Relaxed crystal structures

Nd(HCO2)(SO4)·H2O (P41), relaxed in r2SCAN+rVV10:
{"group": "P4_1", "cell": {"a": 6.878, "c": 11.582}, "sites": [["Nd", "4a", 0.1104, 0.3564, 0], ["H", "4a", 0.008, 0.8398, 0.0435], ["H", "4a", 0.1701, 0.5954, 0.226], ["H", "4a", 0.3731, 0.5363, 0.1799], ["C", "4a", 0.0953, 0.8473, 0.9644], ["S", "4a", 0.2541, 0.3851, 0.6895], ["O", "4a", 0.0124, 0.8536, 0.6765], ["O", "4a", 0.1321, 0.3332, 0.7895], ["O", "4a", 0.1337, 0.4644, 0.5964], ["O", "4a", 0.1401, 0.6936, 0.9124], ["O", "4a", 0.2088, 0.6479, 0.3966], ["O", "4a", 0.2393, 0.5627, 0.1554], ["O", "4a", 0.3989, 0.5355, 0.7238]]}

Nd2O2(CO3) (Cmcm), relaxed in r2SCAN+rVV10:
{"group": "Cmcm", "cell": {"a": 3.91, "b": 7.033, "c": 15.659}, "sites": [["Nd", "8f", 0, 0.1645, 0.0951], ["C", "4c", 0, 0.4274, 0.25], ["O", "4c", 0, 0.2465, 0.25], ["O", "8f", 0, 0.1643, 0.558], ["O", "8f", 0, 0.4857, 0.6774]]}

NaNd(CO3)2 (Pmc21), relaxed in r2SCAN+rVV10:
{"group": "Pmc2_1", "cell": {"a": 5.094, "b": 6.324, "c": 7.03}, "sites": [["Na", "2a", 0, 0.0205, 0], ["Nd", "2b", 0.5, 0.3663, 0.2967], ["C", "2a", 0, 0.4654, 0.9666], ["C", "2b", 0.5, 0.0866, 0.7153], ["O", "2a", 0, 0.3554, 0.3815], ["O", "2b", 0.5, 0.2714, 0.6359], ["O", "4c", 0.2214, 0.376, 0.0031], ["O", "4c", 0.2857, 0.0097, 0.2527]]}

Nd2(CN2)NCl (Cmmm), relaxed in r2SCAN+rVV10:
{"group": "Cmmm", "cell": {"a": 9.411, "b": 13.222, "c": 3.845}, "sites": [["Nd", "4g", 0.21, 0, 0], ["Nd", "4j", 0, 0.3632, 0.5], ["C", "4e", 0.25, 0.25, 0], ["N", "4h", 0.343, 0, 0.5], ["N", "8p", 0.1711, 0.3236, 0], ["Cl", "4j", 0, 0.1235, 0.5]]}

KNd(CO3)2 (Pmn21), relaxed in r2SCAN+rVV10:
{"group": "Pmn2_1", "cell": {"a": 9.7, "b": 6.468, "c": 8.443}, "sites": [["K", "4b", 0.2393, 0.0401, 0], ["Nd", "2a", 0, 0.4582, 0.2314], ["Nd", "2a", 0, 0.5247, 0.7339], ["C", "2a", 0, 0.9005, 0.2317], ["C", "2a", 0, 0.9659, 0.7476], ["C", "4b", 0.2494, 0.5422, 0.9243], ["O", "2a", 0, 0.097, 0.2129], ["O", "2a", 0, 0.1628, 0.7539], ["O", "2a", 0, 0.8582, 0.8761], ["O", "2a", 0, 0.8702, 0.6129], ["O", "4b", 0.1145, 0.7993, 0.2396], ["O", "4b", 0.1336, 0.457, 0.4932], ["O", "4b", 0.1404, 0.4596, 0.9825], ["O", "4b", 0.2438, 0.6221, 0.7842]]}

KNd(CO3)2 (Pc), relaxed in r2SCAN+rVV10:
{"group": "Pn", "cell": {"a": 9.702, "b": 6.448, "c": 8.441, "beta": 90.13}, "sites": [["K", "2a", 0.2393, 0.048, 0], ["K", "2a", 0.7565, 0.0249, 0.0093], ["Nd", "2a", 0.0036, 0.4572, 0.2364], ["Nd", "2a", 0.0035, 0.5251, 0.739], ["C", "2a", 0.0061, 0.8996, 0.2361], ["C", "2a", 0.0095, 0.9678, 0.7499], ["C", "2a", 0.2525, 0.5516, 0.9307], ["C", "2a", 0.7539, 0.5304, 0.9281], ["O", "2a", 0.005, 0.0967, 0.2185], ["O", "2a", 0.0356, 0.1618, 0.7528], ["O", "2a", -0.0007, 0.8634, 0.8796], ["O", "2a", -0.0028, 0.8703, 0.6164], ["O", "2a", 0.1207, 0.7992, 0.2431], ["O", "2a", 0.8917, 0.7971, 0.244], ["O", "2a", 0.1372, 0.473, 0.4967], ["O", "2a", 0.8694, 0.444, 0.5002], ["O", "2a", 0.1439, 0.4692, 0.9895], ["O", "2a", 0.8634, 0.4458, 0.9844], ["O", "2a", 0.2465, 0.6276, 0.7891], ["O", "2a", 0.7593, 0.6175, 0.7905]]}

Nd2(CN2)3 (C2/m), relaxed in r2SCAN+rVV10:
{"group": "C2/m", "cell": {"a": 14.744, "b": 3.94, "c": 5.323, "beta": 95.85}, "sites": [["Nd", "4i", 0.1346, 0, 0.5736], ["C", "2a", 0, 0, 0], ["C", "4i", 0.3279, 0, 0.9036], ["N", "4i", 0.0119, 0, 0.2309], ["N", "4i", 0.3105, 0, 0.6706], ["N", "4i", 0.3421, 0, 0.1316]]}
